Relaxed structures: I-42d CuGaS2(110) on Pnma GeS(001)

2 cells of CuGaS2(110) on 2 of GeS(001), with [1-10] along [010]; the film is strained by +0.5% and −4.0% in the plane and +0.9% along its normal. The learned potential PET-MAD placed the film on the substrate, for up to three pairs of terminations. DFT then relaxed up to 6 Å on each side of the interface, with the rest of the substrate held and the rest of the film rigid, and the same atoms of each slab alone.

The interface (24 Cu, 24 Ga, 40 Ge and 88 S atoms), relaxed in r2SCAN+rVV10:
176
Lattice="7.2042 0 0 0 10.5188 0 0 0 60.48" pbc="T T F"
Ge 2.708 0.469 7.471
Ge 6.31 0.469 7.471
S 0.908 1.477 8.741
S 4.51 1.477 8.741
S 2.705 8.924 8.755
S 6.307 8.924 8.755
Ge 0.899 3.919 9.229
Ge 4.501 3.919 9.229
Ge 0.903 9.251 10.35
Ge 4.505 9.251 10.35
S 2.7 3.632 10.807
S 6.302 3.632 10.807
S 0.902 6.888 10.933
S 4.505 6.888 10.933
Ge 2.708 1.262 11.537
Ge 6.31 1.262 11.537
Ge 2.705 6.58 12.525
Ge 6.307 6.58 12.525
S 0.909 1.608 13.124
S 4.511 1.608 13.124
S 2.702 8.924 13.232
S 6.304 8.924 13.232
Ge 0.9 3.96 13.781
Ge 4.503 3.96 13.781
Ge 0.9 9.219 14.828
Ge 4.503 9.219 14.828
S 2.702 3.664 15.376
S 6.304 3.664 15.376
S 0.9 6.854 15.437
S 4.503 6.854 15.437
Ge 2.702 1.299 15.986
Ge 6.304 1.299 15.986
Ge 2.702 6.559 17.032
Ge 6.304 6.559 17.032
S 0.9 1.595 17.581
S 4.503 1.595 17.581
S 2.702 8.924 17.642
S 6.304 8.924 17.642
Ge 0.9 3.96 18.19
Ge 4.503 3.96 18.19
Ge 0.9 9.219 19.237
Ge 4.503 9.219 19.237
S 2.702 3.664 19.786
S 6.304 3.664 19.786
S 0.9 6.854 19.846
S 4.503 6.854 19.846
Ge 2.702 1.299 20.395
Ge 6.304 1.299 20.395
Ge 2.702 6.559 21.442
Ge 6.304 6.559 21.442
S 0.9 1.595 21.99
S 4.503 1.595 21.99
S 2.702 8.924 22.051
S 6.304 8.924 22.051
Ge 0.9 3.96 22.6
Ge 4.503 3.96 22.6
Ge 0.9 9.219 23.646
Ge 4.503 9.219 23.646
S 2.703 3.658 24.2
S 6.302 3.663 24.193
S 0.9 6.864 24.273
S 4.505 6.863 24.263
Ge 2.699 1.314 24.938
Ge 6.304 1.317 24.921
Ge 2.707 6.514 25.84
Ge 6.301 6.52 25.851
S 0.89 1.64 26.525
S 4.511 1.631 26.533
S 2.704 8.897 26.565
S 6.307 8.911 26.56
Ge 0.923 4.035 27.022
Ge 4.478 4.013 27.049
Ge 0.901 9.149 28.188
Ge 4.508 9.185 28.152
S 0.924 6.682 28.497
S 4.483 6.705 28.524
S 2.683 3.67 28.635
S 6.324 3.72 28.681
Ge 6.306 5.818 29.686
Ge 2.701 5.759 29.923
S 4.585 3.124 31.488
S 0.915 8.36 31.625
S 0.94 3.149 31.807
S 4.498 8.314 31.756
Cu 2.648 7.026 32.01
Ga 6.383 7.049 31.956
Cu 6.28 2.056 32.345
Ga 2.867 2.157 32.371
Cu 4.487 4.091 33.546
Cu 0.908 9.413 33.603
S 2.67 0.367 33.703
S 6.361 0.356 33.73
Ga 0.84 4.349 33.745
S 6.205 5.648 33.747
Ga 4.514 9.543 33.657
S 2.736 5.603 33.754
Cu 2.704 1.637 35.594
Ga 6.32 1.65 35.613
S 0.917 3.025 35.614
S 4.508 3.015 35.592
Ga 2.73 6.927 35.614
Cu 6.306 6.923 35.622
S 0.91 8.281 35.589
S 4.521 8.308 35.593
S 2.727 0.392 37.497
S 6.302 0.387 37.498
Cu 0.91 4.264 37.498
Ga 4.516 4.294 37.498
S 2.7 5.646 37.498
S 6.329 5.651 37.497
Cu 4.512 9.524 37.498
Ga 0.914 9.553 37.498
Cu 6.314 1.634 39.388
Ga 2.715 1.664 39.393
S 0.9 3.018 39.392
S 4.528 3.02 39.393
Cu 2.712 6.894 39.388
Ga 6.316 6.923 39.393
S 0.926 8.279 39.393
S 4.502 8.278 39.392
S 2.7 0.387 41.284
S 6.329 0.392 41.283
Ga 0.914 4.294 41.285
Cu 4.512 4.264 41.284
S 6.302 5.646 41.284
S 2.727 5.651 41.283
Cu 0.91 9.524 41.284
Ga 4.516 9.553 41.285
Cu 2.712 1.634 43.174
Ga 6.316 1.664 43.179
S 0.926 3.02 43.179
S 4.502 3.018 43.178
Ga 2.715 6.923 43.179
Cu 6.314 6.894 43.174
S 0.9 8.278 43.178
S 4.528 8.279 43.179
S 2.727 0.392 45.069
S 6.302 0.387 45.07
Cu 0.91 4.264 45.07
Ga 4.516 4.294 45.07
S 2.7 5.646 45.07
S 6.329 5.651 45.069
Cu 4.512 9.524 45.07
Ga 0.914 9.553 45.07
Cu 6.314 1.634 46.96
Ga 2.715 1.664 46.965
S 0.9 3.018 46.964
S 4.528 3.02 46.965
Cu 2.712 6.894 46.96
Ga 6.316 6.923 46.965
S 0.926 8.279 46.965
S 4.502 8.278 46.964
S 6.322 0.411 48.849
Ga 0.935 4.284 48.85
S 2.72 5.671 48.849
Ga 4.537 9.543 48.85
S 2.717 0.385 48.877
Cu 4.506 4.279 48.855
S 6.319 5.644 48.877
Cu 0.904 9.538 48.855
Ga 6.265 1.715 50.747
S 0.961 2.957 50.701
S 4.41 2.999 50.74
Ga 2.663 6.975 50.747
S 4.562 8.217 50.701
S 0.808 8.259 50.74
Cu 2.679 1.401 50.954
Cu 6.281 6.66 50.954
Cu 0.858 4.656 52.083
Ga 4.647 4.763 52.117
Cu 4.461 9.915 52.083
Ga 1.045 10.023 52.117
S 6.324 0.493 52.648
S 2.722 5.752 52.648
S 2.771 0.425 53.008
S 6.373 5.684 53.008

The strained slab of I-42d CuGaS2(110) alone (24 Cu, 24 Ga and 48 S atoms), relaxed in r2SCAN+rVV10:
96
Lattice="7.2042 0 0 0 10.5188 0 0 0 34.56" pbc="T T F"
S 4.574 3.067 6.497
S 0.972 8.327 6.497
S 0.915 3.118 6.848
S 4.517 8.377 6.848
Cu 6.255 2.026 7.411
Ga 2.847 2.128 7.376
Cu 2.652 7.286 7.411
Ga 6.449 7.388 7.376
Cu 4.485 4.06 8.542
Cu 0.883 9.319 8.542
S 6.361 0.336 8.806
S 2.607 0.375 8.77
Ga 0.862 4.341 8.753
S 2.759 5.595 8.806
S 6.209 5.634 8.77
Ga 4.464 9.6 8.753
S 4.513 3.023 10.629
S 0.911 8.283 10.629
Cu 2.699 1.658 10.653
Ga 6.332 1.662 10.663
S 0.915 3.049 10.657
Ga 2.73 6.921 10.663
Cu 6.301 6.917 10.653
S 4.517 8.308 10.658
S 2.721 0.396 12.546
S 6.296 0.392 12.547
Cu 0.904 4.269 12.548
Ga 4.51 4.298 12.548
S 2.694 5.651 12.547
S 6.323 5.656 12.546
Cu 4.506 9.528 12.548
Ga 0.908 9.558 12.548
Cu 6.308 1.639 14.437
Ga 2.708 1.669 14.442
S 0.894 3.023 14.441
S 4.522 3.025 14.442
Cu 2.706 6.898 14.437
Ga 6.311 6.928 14.442
S 0.92 8.284 14.442
S 4.496 8.282 14.441
S 2.694 0.392 16.333
S 6.323 0.396 16.332
Ga 0.908 4.298 16.334
Cu 4.506 4.269 16.334
S 2.721 5.656 16.332
S 6.296 5.651 16.333
Cu 0.904 9.528 16.334
Ga 4.51 9.558 16.334
Cu 2.706 1.639 18.223
Ga 6.311 1.669 18.228
S 0.92 3.025 18.228
S 4.496 3.023 18.227
Ga 2.708 6.928 18.228
Cu 6.308 6.898 18.223
S 0.894 8.282 18.227
S 4.522 8.284 18.228
S 2.721 0.396 20.118
S 6.296 0.392 20.119
Cu 0.904 4.269 20.12
Ga 4.51 4.298 20.12
S 2.694 5.651 20.119
S 6.323 5.656 20.118
Cu 4.506 9.528 20.12
Ga 0.908 9.558 20.12
Cu 6.308 1.639 22.009
Ga 2.708 1.669 22.014
S 0.894 3.023 22.013
S 4.522 3.025 22.014
Cu 2.706 6.898 22.009
Ga 6.311 6.928 22.014
S 0.92 8.284 22.014
S 4.496 8.282 22.013
S 2.712 0.39 23.926
S 6.316 0.416 23.899
Ga 0.929 4.289 23.899
Cu 4.5 4.283 23.904
S 6.314 5.649 23.926
S 2.714 5.676 23.899
Cu 0.898 9.543 23.904
Ga 4.531 9.548 23.899
Ga 6.259 1.72 25.796
S 0.954 2.962 25.75
S 4.404 3.004 25.789
Ga 2.657 6.979 25.796
S 4.556 8.222 25.75
S 0.802 8.263 25.789
Cu 2.673 1.405 26.003
Cu 6.275 6.665 26.003
Cu 0.853 4.66 27.133
Cu 4.455 9.92 27.133
Ga 4.641 4.768 27.166
Ga 1.039 10.027 27.166
S 6.318 0.498 27.697
S 2.716 5.757 27.697
S 2.765 0.429 28.058
S 6.367 5.689 28.058
